Relaxed structures from a DFT study of one added water molecule (whole or as two hydroxyls) in amorphous InGaZnO4

They can include metastable forms and reference structures, such as a clean host or a free molecule. Learned potentials proposed many of the starting structures, and made any amorphous part.

A periodic cell (24 Ga, 2 H, 24 In, 97 O and 24 Zn atoms), relaxed in r2SCAN:
171
Lattice="12.9211 0 0 0 12.9211 0 0 0 12.9211" pbc="T T T"
Zn 11.956 5.297 0.056
O 9.065 11.608 0.092
O 3.575 12.329 0.135
O 8.332 3.693 0.245
Ga 8.812 6.873 0.211
In 3.659 4.664 0.442
O 2.826 6.65 0.361
O 8.377 8.675 0.36
Ga 10.007 0.141 0.521
O 5.689 7.636 0.737
O 5.783 4.681 1.01
Ga 3.89 8.172 0.982
O 1.284 11.123 0.968
O 6.426 1.478 1.124
O 11.311 9.71 1.204
O 3.468 2.458 1.355
O 9.61 1.621 1.536
O 0.526 2.522 1.49
Ga 7.917 2.446 1.571
O 12.862 5.92 1.612
In 12.021 7.834 1.582
In 6.687 9.461 1.558
Ga 12.49 11.048 1.554
O 11.472 12.62 1.581
O 8.149 6.277 1.841
Ga 6.291 6.245 1.858
O 4.417 9.843 1.894
In 11.463 2.648 2.032
In 3.068 11.466 2.062
Zn 4.912 1.486 2.397
Ga 1.993 3.14 2.356
O 2.791 4.808 2.382
Zn 1.696 6.588 2.359
O 0.838 8.496 2.59
O 3.581 7.411 2.708
O 10.826 4.332 2.954
O 7.459 10.745 3.043
H 8.108 11.467 2.977
Zn 9.427 5.557 3.052
O 3.764 0.091 3.198
O 8.056 2.88 3.317
O 6.356 8.321 3.399
O 12.582 11.002 3.419
O 10.876 7.074 3.506
O 5.905 5.75 3.632
Zn 12.25 5.471 3.715
O 4.969 2.79 3.79
In 11.267 12.55 3.849
Zn 3.83 5.836 3.903
In 4.146 9.023 3.919
Ga 0.859 9.719 3.94
O 9.089 0.003 4.015
O 11.519 1.705 3.958
O 2.55 10.556 3.977
O 1.871 2.699 4.121
Zn 9.516 1.986 4.229
O 1.09 6.087 4.271
In 6.639 3.872 4.378
Ga 7.128 6.858 4.645
Ga 7.227 9.631 4.573
O 8.372 5.363 4.764
Ga 3.537 2.977 4.912
O 8.421 8.207 4.85
Ga 10.217 7.878 5.018
In 2.904 12.673 5.071
O 0.886 0.19 5.197
O 5.48 9.801 5.321
In 0.18 2.393 5.357
O 3.421 7.653 5.399
Ga 7.875 12.651 5.353
O 11.99 4.283 5.474
O 3.78 4.711 5.472
Ga 1.614 7.261 5.524
O 6.126 0.143 5.573
O 0.717 8.873 5.597
O 10.832 9.452 5.695
O 7.871 10.817 5.862
O 11.207 12.248 5.897
O 9.396 2.656 6.046
O 3.585 1.567 6.097
In 9.973 4.629 6.171
O 6.368 6.892 6.348
O 6.327 3.517 6.354
O 10.486 6.746 6.534
In 9.77 11.03 6.715
Ga 12.809 12.619 6.679
Zn 4.77 8.002 6.821
In 5.444 11.278 6.771
O 3.387 11.671 6.831
In 5.711 1.655 7.019
O 1.516 3.566 7.008
Zn 0.018 4.975 7.012
O 8.684 12.907 7.036
H 7.451 7.659 7.136
O 12.786 1.444 7.247
O 1.214 6.502 7.221
In 12.273 9.158 7.156
In 2.974 5.109 7.312
Zn 6.603 5.182 7.296
Ga 9.045 1.71 7.546
Zn 2.406 1.982 7.743
O 0.264 11.107 7.682
O 8.081 8.052 7.845
O 8.625 5.079 7.868
Ga 9.38 6.777 8.059
O 3.823 6.861 8.1
O 5.365 9.567 8.082
O 11.526 4.389 8.231
Zn 2.144 11.175 8.253
O 5.788 12.645 8.312
O 10.638 10.178 8.366
O 7.471 2.03 8.518
O 4.349 2.071 8.547
Zn 12.038 2.515 8.629
Zn 1.738 7.702 8.789
O 10.253 1.775 8.901
O 2.607 9.401 8.923
O 2.14 0.455 8.981
O 6.016 4.942 9.116
O 12.779 8.535 9.115
Zn 6.846 8.841 9.078
Zn 7.367 0.171 9.346
O 3.081 4.401 9.306
Zn 7.83 3.84 9.457
In 4.205 0.205 9.609
O 10.295 6.749 9.636
Ga 4.252 9.558 9.63
Ga 10.901 4.982 9.843
Zn 9.425 10.111 9.83
In 12.297 10.64 9.768
O 8.951 12.115 9.94
In 4.429 6.291 9.991
O 11.938 12.736 9.978
In 4.849 3.377 10.066
Ga 0.742 0.525 10.249
Ga 10.249 0.466 10.17
O 0.302 2.552 10.193
O 5.289 8.186 10.404
O 1.171 11.407 10.402
In 1.362 4.503 10.463
O 2.168 6.656 10.452
O 7.792 9.562 10.528
O 4.057 11.191 10.525
O 9.532 4.014 10.556
O 12.377 5.437 10.936
In 11.677 7.706 10.924
O 6.739 3.154 11.133
O 10.888 9.69 11.112
O 4.341 1.607 11.246
O 6.475 12.803 11.152
O 4.779 4.963 11.57
Zn 7.743 11.334 11.631
O 9.986 1.22 11.846
Zn 6.737 8.339 11.846
O 7.539 6.301 11.909
Ga 1.883 7.588 12.018
In 2.242 10.941 12.025
O 1.027 0.75 12.061
Zn 6.237 1.52 12.131
Ga 9.722 3.068 12.113
O 2.055 3.648 12.231
Zn 5.149 11.665 12.166
Ga 6.74 4.657 12.292
Zn 0.219 2.553 12.381
O 0.187 8.062 12.365
O 3.033 9.043 12.374
In 2.844 1.44 12.648
O 6.311 10.292 12.642
O 10.63 6.839 12.848
O 11.395 3.426 12.866
Zn 9.885 9.855 12.881

A periodic cell (24 Ga, 2 H, 24 In, 97 O and 24 Zn atoms), relaxed in HSE06:
171
Lattice="12.9211 0 0 0 12.9211 0 0 0 12.9211" pbc="T T T"
Zn 11.951 5.319 0.048
O 9.085 11.616 0.079
O 3.57 12.316 0.132
O 8.319 3.669 0.235
Ga 8.803 6.879 0.199
In 3.646 4.677 0.433
O 2.831 6.658 0.368
O 8.369 8.677 0.356
Ga 10.021 0.146 0.519
O 5.683 7.643 0.752
O 5.763 4.699 0.988
Ga 3.886 8.174 0.999
O 1.291 11.133 0.98
O 6.424 1.481 1.124
O 11.33 9.704 1.194
O 3.451 2.446 1.353
O 9.621 1.624 1.536
O 0.511 2.539 1.508
Ga 7.921 2.433 1.571
O 12.845 5.938 1.617
In 12.019 7.839 1.588
In 6.682 9.451 1.563
Ga 12.5 11.042 1.563
O 11.468 12.602 1.581
O 8.148 6.269 1.824
Ga 6.294 6.243 1.851
O 4.416 9.841 1.905
In 11.456 2.673 2.041
In 3.075 11.46 2.065
Zn 4.907 1.495 2.403
Ga 1.993 3.137 2.356
O 2.784 4.805 2.367
Zn 1.684 6.595 2.37
O 0.818 8.506 2.595
O 3.57 7.423 2.725
O 10.817 4.338 2.964
O 7.494 10.717 3.027
H 8.113 11.461 2.971
Zn 9.423 5.575 3.056
O 3.769 0.078 3.198
O 8.041 2.868 3.315
O 6.357 8.318 3.404
O 12.579 11.008 3.423
O 10.864 7.081 3.516
O 5.909 5.745 3.621
Zn 12.239 5.489 3.726
O 4.953 2.812 3.787
In 11.254 12.555 3.822
O 11.52 1.7 3.946
Zn 3.831 5.823 3.886
In 4.15 9.032 3.929
Ga 0.86 9.728 3.941
O 9.089 0.001 4.013
O 2.551 10.553 3.965
O 1.868 2.712 4.124
Zn 9.511 1.982 4.23
O 1.086 6.108 4.279
In 6.634 3.868 4.368
Ga 7.118 6.854 4.649
Ga 7.238 9.631 4.567
O 8.358 5.354 4.759
Ga 3.531 2.991 4.921
O 8.414 8.197 4.852
Ga 10.203 7.857 5.038
In 2.912 12.693 5.062
O 0.912 0.211 5.208
In 0.175 2.397 5.348
O 5.496 9.847 5.289
O 3.417 7.69 5.412
Ga 7.894 12.638 5.363
O 11.979 4.274 5.475
O 3.753 4.724 5.481
Ga 1.62 7.275 5.53
O 6.154 0.141 5.604
O 0.72 8.885 5.599
O 10.831 9.406 5.742
O 7.91 10.809 5.848
O 11.233 12.194 5.852
O 9.391 2.649 6.049
O 3.601 1.576 6.094
In 9.958 4.614 6.16
O 6.314 3.507 6.334
O 6.364 6.88 6.349
O 10.452 6.7 6.528
In 9.793 11.021 6.702
Ga 12.804 12.628 6.655
Zn 4.763 7.974 6.834
In 5.433 11.282 6.766
O 3.393 11.681 6.802
In 5.72 1.655 7.022
O 1.515 3.552 7.007
Zn 0.012 4.969 7.006
O 8.728 12.896 7.025
O 12.723 1.448 7.207
O 1.216 6.5 7.216
H 7.453 7.631 7.154
In 12.3 9.201 7.162
In 2.951 5.104 7.319
Zn 6.601 5.162 7.295
Ga 9.06 1.696 7.548
Zn 2.434 1.985 7.749
O 0.27 11.135 7.68
O 8.624 5.051 7.874
O 8.075 8.008 7.865
Ga 9.38 6.743 8.067
O 3.816 6.836 8.108
O 5.368 9.565 8.066
O 11.544 4.387 8.248
Zn 2.152 11.172 8.219
O 5.775 12.631 8.318
O 10.651 10.22 8.371
O 7.48 2.014 8.503
O 4.37 2.063 8.552
Zn 12.046 2.51 8.628
Zn 1.736 7.7 8.8
O 10.253 1.778 8.91
O 2.615 9.404 8.898
O 2.148 0.451 8.989
O 5.998 4.935 9.113
O 12.779 8.557 9.107
Zn 6.851 8.846 9.071
O 3.059 4.379 9.299
Zn 7.354 0.166 9.35
Zn 7.836 3.825 9.46
In 4.206 0.206 9.612
O 10.317 6.74 9.63
Ga 4.254 9.563 9.61
Zn 9.433 10.151 9.84
In 12.3 10.653 9.774
Ga 10.917 4.976 9.852
In 4.434 6.292 9.989
O 8.951 12.141 9.952
O 11.946 12.742 9.989
In 4.837 3.383 10.062
Ga 10.259 0.474 10.177
O 0.315 2.544 10.19
Ga 0.75 0.526 10.26
O 5.282 8.189 10.389
O 1.158 11.405 10.437
In 1.366 4.49 10.472
O 2.182 6.656 10.457
O 7.789 9.587 10.514
O 4.053 11.189 10.509
O 9.546 4.013 10.565
O 12.394 5.428 10.935
In 11.675 7.716 10.916
O 6.721 3.164 11.127
O 10.896 9.69 11.104
O 4.33 1.608 11.238
O 6.467 12.805 11.162
O 4.756 4.961 11.557
Zn 7.739 11.346 11.647
Zn 6.732 8.367 11.841
O 10.01 1.227 11.853
O 7.529 6.299 11.91
Ga 1.888 7.583 12.021
In 2.236 10.936 12.04
O 1.045 0.766 12.065
Zn 6.231 1.528 12.13
Ga 9.732 3.072 12.122
O 2.053 3.657 12.239
Zn 5.141 11.648 12.15
Ga 6.734 4.658 12.287
O 0.184 8.032 12.346
Zn 0.227 2.557 12.401
O 3.016 9.047 12.394
In 2.857 1.428 12.649
O 6.313 10.294 12.659
O 10.619 6.85 12.835
O 11.396 3.439 12.878
Zn 9.89 9.855 12.891

A periodic cell (24 Ga, 24 In, 96 O and 24 Zn atoms), relaxed in r2SCAN:
168
Lattice="12.9211 0 0 0 12.9211 0 0 0 12.9211" pbc="T T T"
Zn 11.983 5.237 0.035
O 3.621 12.318 0.082
O 8.373 3.708 0.204
Ga 8.879 6.864 0.151
O 8.452 8.668 0.185
Ga 9.949 0.095 0.449
In 3.712 4.657 0.444
O 2.985 6.684 0.386
O 1.291 11.152 0.921
O 5.849 4.702 1.039
O 5.854 7.759 1.027
O 11.374 9.707 1.033
O 6.444 1.487 1.079
Ga 4.013 8.214 1.054
O 3.507 2.474 1.32
O 9.608 1.61 1.441
O 0.574 2.497 1.444
In 6.89 9.665 1.371
Ga 7.939 2.452 1.519
In 12.075 7.833 1.461
Ga 12.481 11.081 1.467
O 11.443 12.632 1.497
O 0.002 5.918 1.552
O 8.28 6.291 1.816
Ga 6.446 6.219 1.874
In 11.496 2.564 1.962
O 4.44 9.875 1.985
In 3.072 11.486 2.002
Ga 2.021 3.146 2.318
Zn 1.734 6.59 2.341
Zn 4.942 1.488 2.358
O 2.83 4.816 2.371
O 0.864 8.49 2.533
O 3.633 7.443 2.776
O 10.899 4.288 2.863
Zn 9.495 5.505 3.042
O 7.531 10.535 3.013
O 3.779 0.104 3.138
O 8.093 2.944 3.249
O 12.473 10.97 3.337
O 10.899 7.057 3.457
O 4.977 2.833 3.73
Zn 12.283 5.447 3.657
O 6.048 5.944 3.698
In 11.178 12.519 3.8
O 11.541 1.669 3.898
Zn 3.864 5.869 3.903
Ga 0.753 9.714 3.876
O 2.416 10.624 3.926
O 9.109 0.127 3.974
In 3.903 9.123 3.981
O 1.905 2.697 4.082
Zn 9.559 2.072 4.204
O 1.113 6.076 4.232
In 6.653 3.865 4.335
Ga 7.331 9.647 4.535
O 8.303 8.085 4.573
O 8.486 5.237 4.807
Ga 3.557 2.996 4.885
Ga 10.183 7.862 4.937
Ga 7.279 6.633 4.999
In 2.915 12.704 5.005
O 0.897 0.181 5.133
O 5.574 9.501 5.151
Ga 7.858 12.642 5.196
In 0.193 2.347 5.282
O 6.099 0.083 5.441
O 12.057 4.249 5.424
O 3.834 4.73 5.44
Ga 1.551 7.24 5.523
O 3.34 7.712 5.451
O 0.607 8.834 5.513
O 10.681 9.451 5.654
O 7.801 10.82 5.867
O 11.208 12.203 5.859
O 3.618 1.561 6.048
O 9.461 2.669 6.032
O 6.348 3.454 6.302
In 10.088 4.606 6.264
O 10.449 6.739 6.446
O 6.369 6.767 6.534
In 5.537 11.182 6.624
O 3.475 11.533 6.627
Ga 12.819 12.597 6.616
In 9.714 11.072 6.745
Zn 4.79 7.919 6.792
O 8.627 0.009 6.916
In 5.721 1.582 6.952
O 1.602 3.538 6.974
Zn 0.092 4.892 6.98
In 12.219 9.208 7.089
O 12.83 1.425 7.19
O 1.226 6.457 7.208
In 3.015 5.098 7.296
Zn 6.647 5.039 7.368
Ga 9.056 1.695 7.491
O 0.351 11.1 7.596
Zn 2.437 1.947 7.725
O 8.658 5.115 7.891
Ga 9.374 6.844 8.019
O 8.59 8.448 8.028
O 5.392 9.527 7.966
O 3.818 6.839 8.101
Zn 2.23 11.12 8.091
O 11.543 4.331 8.16
O 5.798 12.596 8.187
O 10.768 10.301 8.306
O 4.389 2.038 8.51
O 7.487 2.028 8.466
Zn 12.07 2.45 8.603
O 10.278 1.734 8.833
Zn 1.778 7.7 8.762
Zn 6.912 8.732 8.822
O 2.198 0.372 8.907
O 2.669 9.397 8.872
O 12.827 8.527 9.027
Zn 7.392 0.133 9.211
O 6.044 4.893 9.164
O 3.135 4.385 9.298
Zn 7.876 3.786 9.476
In 4.272 0.168 9.565
O 10.392 6.703 9.57
Ga 4.33 9.536 9.557
Zn 9.449 9.61 9.553
In 12.32 10.63 9.738
Ga 10.932 4.945 9.781
O 8.962 12.083 9.775
O 11.972 12.734 9.941
In 4.457 6.257 9.986
Ga 10.251 0.407 10.094
O 0.379 2.522 10.123
In 4.879 3.331 10.057
Ga 0.8 0.466 10.2
O 5.345 8.143 10.307
In 1.411 4.484 10.439
O 7.753 9.576 10.37
O 1.176 11.381 10.407
O 9.579 3.975 10.521
O 2.233 6.66 10.46
O 4.094 11.159 10.46
In 11.807 7.631 10.84
O 12.425 5.381 10.882
O 10.886 9.557 10.956
O 6.482 12.792 11.034
O 6.777 3.12 11.129
O 4.369 1.576 11.212
Zn 7.821 11.298 11.362
O 4.828 4.927 11.583
Zn 6.852 8.36 11.68
O 9.961 1.175 11.769
O 7.532 6.308 11.913
O 1.08 0.741 12.008
Ga 2.005 7.589 12.04
In 2.291 10.913 11.987
Zn 6.286 1.467 12.082
Ga 9.747 3.018 12.076
Zn 5.19 11.675 12.08
O 2.095 3.651 12.215
Zn 0.259 2.523 12.318
Ga 6.769 4.64 12.274
O 0.282 8.038 12.311
O 3.127 9.059 12.424
O 6.301 10.247 12.471
In 2.881 1.438 12.62
Zn 9.952 9.855 12.696
O 11.435 3.369 12.807
O 10.698 6.796 12.792
O 9.033 11.562 12.878

A periodic cell (24 Ga, 2 H, 24 In, 97 O and 24 Zn atoms), relaxed in r2SCAN:
171
Lattice="12.9211 0 0 0 12.9211 0 0 0 12.9211" pbc="T T T"
O 3.702 12.339 0.019
O 8.436 8.701 0.146
Ga 8.907 6.9 0.23
O 8.399 3.701 0.251
O 2.829 6.708 0.332
O 9.115 11.512 0.3
Ga 10.019 0.114 0.54
In 3.753 4.737 0.481
O 5.756 7.726 0.563
Zn 11.581 5.13 0.663
O 1.399 11.115 0.83
Ga 3.982 8.189 0.855
O 6.491 1.526 1.11
O 5.854 4.954 1.139
O 11.446 9.814 1.125
In 12.36 7.968 1.236
O 3.53 2.494 1.306
In 6.76 9.708 1.37
O 9.62 1.587 1.535
O 0.574 2.544 1.478
Ga 12.639 11.205 1.47
O 11.58 12.738 1.499
Ga 7.986 2.484 1.59
O 0.054 6.051 1.588
O 4.43 9.876 1.732
O 8.26 6.304 1.855
In 11.51 2.49 2.049
Ga 6.403 6.59 2.045
In 3.139 11.522 1.955
Zn 4.945 1.508 2.335
Ga 2.051 3.15 2.328
O 2.853 4.821 2.389
Zn 1.803 6.587 2.367
O 10.95 4.439 2.513
O 1.025 8.547 2.518
H 10.496 10.097 2.53
O 3.818 7.35 2.598
O 6.511 8.351 2.971
O 3.782 0.139 3.116
Zn 9.442 5.492 3.144
O 7.043 10.94 3.118
O 8.194 3.028 3.306
O 10.054 10.465 3.337
O 12.782 11.155 3.322
O 4.991 2.821 3.725
Zn 12.242 5.531 3.697
O 10.796 6.916 3.732
In 11.111 12.455 3.749
In 4.155 9.033 3.757
Zn 3.895 5.874 3.946
O 6.045 5.892 3.871
Ga 0.947 9.787 3.86
O 2.655 10.585 3.895
O 11.489 1.655 3.972
O 9.061 0.15 4.092
O 1.905 2.72 4.096
H 10.449 9.99 4.124
O 1.108 6.072 4.224
In 6.649 3.875 4.317
Zn 9.484 2.002 4.401
Ga 7.188 9.487 4.364
Ga 7.497 12.247 4.389
Ga 3.573 2.975 4.883
O 8.488 5.251 4.949
O 8.297 8.111 4.972
In 3.005 12.666 5.026
Ga 7.243 6.641 5.131
O 1.01 0.238 5.239
O 3.352 7.624 5.245
Ga 10.116 7.751 5.172
In 0.189 2.367 5.316
O 5.492 9.475 5.268
O 6.091 0.029 5.363
O 11.952 4.284 5.398
O 3.844 4.694 5.477
Ga 1.542 7.272 5.473
O 0.681 8.913 5.499
O 10.693 9.426 5.626
O 7.78 10.794 5.666
O 11.237 12.137 5.794
O 3.668 1.554 6.05
O 9.477 2.615 6.205
O 6.387 3.426 6.286
In 10.024 4.601 6.423
In 5.616 11.188 6.613
In 9.619 11.162 6.624
Ga 12.811 12.614 6.599
Zn 4.633 8.033 6.669
O 3.52 11.57 6.713
O 6.393 6.85 6.763
O 10.381 6.778 6.751
In 5.791 1.544 6.931
O 1.53 3.532 6.964
Zn 0.027 4.909 6.962
In 12.223 9.298 7.047
O 12.636 1.428 7.163
O 1.194 6.477 7.158
In 2.962 5.108 7.278
Zn 6.616 4.951 7.394
O 8.574 12.735 7.472
Ga 9.023 1.578 7.604
O 0.354 11.134 7.612
Zn 2.489 1.996 7.696
O 8.576 5.133 8.031
O 3.789 6.888 8.031
O 5.456 9.542 7.963
Zn 2.237 11.107 8.102
O 11.497 4.288 8.165
O 10.723 10.344 8.229
O 5.782 12.609 8.185
Ga 9.321 6.844 8.298
Zn 6.646 8.073 8.398
O 7.457 2.038 8.54
O 4.422 2.098 8.474
Zn 11.987 2.398 8.646
Zn 1.762 7.734 8.702
O 8.453 8.397 8.741
O 2.16 0.475 8.912
O 2.724 9.392 8.891
O 10.236 1.61 8.979
O 12.803 8.549 8.994
O 5.967 4.966 9.165
Zn 7.437 12.896 9.182
O 3.114 4.386 9.273
In 4.221 0.222 9.477
Zn 7.906 3.761 9.539
Ga 4.416 9.559 9.522
Zn 9.422 9.837 9.589
In 12.331 10.595 9.722
O 10.356 6.592 9.765
Ga 11.004 4.863 9.856
In 4.39 6.263 9.949
In 4.9 3.365 10.064
O 8.975 11.753 10.098
O 11.949 12.647 10.104
Ga 10.214 0.255 10.184
Ga 0.774 0.486 10.228
O 0.312 2.491 10.153
O 5.493 8.115 10.194
O 1.223 11.396 10.325
In 1.405 4.448 10.44
O 2.232 6.671 10.37
O 4.171 11.201 10.399
O 9.632 3.881 10.539
O 12.52 5.425 10.766
In 11.807 7.573 10.834
O 10.835 9.528 10.962
O 6.629 12.881 11.075
O 4.43 1.573 11.171
O 6.775 3.237 11.192
O 4.813 4.989 11.602
O 9.852 1.083 11.831
Zn 6.689 8.092 11.791
Zn 7.911 11.571 11.757
O 7.671 6.282 11.887
Ga 1.995 7.62 11.905
In 2.38 10.941 11.888
O 1.114 0.75 12.031
Zn 5.263 11.712 11.989
Zn 6.331 1.562 12.093
Ga 9.744 2.966 12.107
O 2.142 3.626 12.2
O 0.317 8.243 12.177
O 3.19 9.042 12.188
O 6.491 10.297 12.309
Zn 0.279 2.558 12.369
Ga 6.779 4.728 12.405
In 2.928 1.483 12.573
Zn 10.001 9.823 12.736
O 11.421 3.316 12.838
O 10.744 6.831 12.893

A periodic cell (24 Ga, 2 H, 24 In, 97 O and 24 Zn atoms), relaxed in HSE06:
171
Lattice="12.9211 0 0 0 12.9211 0 0 0 12.9211" pbc="T T T"
O 3.7 12.336 0.016
O 8.387 3.676 0.237
Ga 8.904 6.911 0.223
O 8.439 8.707 0.15
O 2.835 6.717 0.338
O 9.148 11.526 0.273
Ga 10.044 0.12 0.538
In 3.741 4.751 0.471
O 5.748 7.734 0.571
Zn 11.559 5.148 0.689
O 1.408 11.137 0.844
Ga 3.979 8.197 0.876
O 6.488 1.53 1.105
O 5.839 4.969 1.115
O 11.467 9.812 1.123
In 12.384 7.979 1.201
O 3.512 2.487 1.302
In 6.761 9.696 1.378
O 9.633 1.595 1.527
O 0.56 2.561 1.505
Ga 12.649 11.207 1.482
O 11.584 12.729 1.512
Ga 7.988 2.472 1.587
O 0.038 6.074 1.597
O 8.259 6.291 1.838
O 4.435 9.879 1.753
Ga 6.411 6.587 2.037
In 3.15 11.52 1.955
In 11.504 2.511 2.065
Zn 4.939 1.525 2.338
Ga 2.051 3.153 2.331
O 2.851 4.822 2.375
Zn 1.791 6.59 2.374
O 10.939 4.445 2.524
O 1.013 8.56 2.51
H 10.53 10.081 2.543
O 3.803 7.368 2.614
O 6.531 8.338 2.963
O 3.789 0.128 3.114
O 7.072 10.926 3.115
Zn 9.435 5.514 3.156
O 8.168 2.993 3.309
O 10.089 10.448 3.345
O 12.787 11.161 3.329
O 4.979 2.84 3.729
Zn 12.229 5.55 3.714
In 11.118 12.456 3.744
O 10.773 6.906 3.775
In 4.136 9.043 3.77
Zn 3.899 5.87 3.94
O 6.048 5.876 3.862
Ga 0.947 9.788 3.856
O 2.649 10.585 3.883
O 11.492 1.651 3.967
O 9.075 0.132 4.088
O 1.905 2.73 4.101
H 10.471 9.977 4.131
O 1.101 6.09 4.228
In 6.648 3.863 4.324
Zn 9.479 1.987 4.404
Ga 7.188 9.477 4.36
Ga 7.515 12.227 4.393
Ga 3.569 2.986 4.894
O 8.469 5.234 4.957
O 8.283 8.098 4.978
In 3.004 12.688 5.01
Ga 7.233 6.63 5.129
Ga 10.095 7.743 5.207
O 5.493 9.487 5.248
O 1.024 0.256 5.251
In 0.187 2.373 5.31
O 3.344 7.641 5.251
O 6.123 0.023 5.376
O 11.943 4.275 5.404
O 3.82 4.705 5.486
Ga 1.541 7.279 5.478
O 0.68 8.92 5.498
O 10.69 9.407 5.654
O 7.795 10.781 5.665
O 11.252 12.107 5.778
O 3.679 1.559 6.047
O 9.462 2.613 6.206
O 6.367 3.417 6.284
In 10.013 4.588 6.431
In 5.618 11.192 6.598
In 9.63 11.161 6.616
Ga 12.808 12.625 6.587
Zn 4.629 8.022 6.669
O 3.535 11.572 6.662
O 10.336 6.745 6.763
O 6.391 6.847 6.76
In 5.787 1.539 6.934
O 1.532 3.524 6.965
Zn 0.022 4.896 6.964
In 12.236 9.335 7.042
O 12.6 1.433 7.132
O 1.191 6.471 7.152
In 2.944 5.109 7.283
Zn 6.612 4.942 7.401
O 8.591 12.722 7.465
Ga 9.028 1.562 7.599
O 0.363 11.154 7.604
Zn 2.503 1.994 7.706
O 5.456 9.547 7.946
O 3.774 6.881 8.029
Zn 2.253 11.098 8.036
O 8.565 5.11 8.054
O 11.486 4.281 8.164
O 10.734 10.364 8.225
O 5.768 12.604 8.179
Ga 9.308 6.818 8.321
Zn 6.652 8.091 8.389
O 7.463 2.019 8.528
O 4.432 2.091 8.482
Zn 11.983 2.386 8.641
Zn 1.768 7.736 8.705
O 8.457 8.378 8.764
O 2.173 0.464 8.928
O 2.73 9.405 8.86
O 10.228 1.6 8.979
O 12.805 8.569 8.977
O 5.92 4.971 9.152
Zn 7.432 12.885 9.17
O 3.089 4.376 9.267
In 4.228 0.227 9.488
Zn 7.93 3.724 9.546
Ga 4.415 9.568 9.502
Zn 9.441 9.839 9.58
In 12.338 10.601 9.722
O 10.368 6.584 9.768
Ga 11.016 4.859 9.855
In 4.384 6.267 9.94
O 0.318 2.483 10.141
In 4.885 3.377 10.059
O 8.972 11.759 10.099
O 11.954 12.649 10.082
Ga 10.221 0.25 10.185
Ga 0.779 0.482 10.239
O 5.476 8.124 10.186
In 1.403 4.423 10.441
O 2.254 6.687 10.372
O 4.17 11.201 10.389
O 1.198 11.395 10.378
O 9.656 3.871 10.549
O 12.544 5.433 10.725
In 11.818 7.576 10.809
O 10.853 9.524 10.954
O 6.62 12.885 11.079
O 4.42 1.585 11.166
O 6.76 3.255 11.177
O 4.788 4.989 11.591
O 9.885 1.086 11.832
Zn 6.67 8.095 11.796
Zn 7.91 11.591 11.767
O 7.66 6.289 11.892
Ga 2.011 7.621 11.906
In 2.379 10.945 11.906
O 1.123 0.773 12.035
Zn 5.26 11.7 11.98
Zn 6.326 1.576 12.084
Ga 9.761 2.964 12.118
O 2.134 3.63 12.205
O 0.322 8.218 12.154
O 3.174 9.055 12.219
O 6.5 10.306 12.335
Zn 0.285 2.565 12.398
Ga 6.773 4.733 12.398
In 2.936 1.482 12.571
Zn 10.014 9.821 12.741
O 11.426 3.331 12.853
O 10.738 6.838 12.888
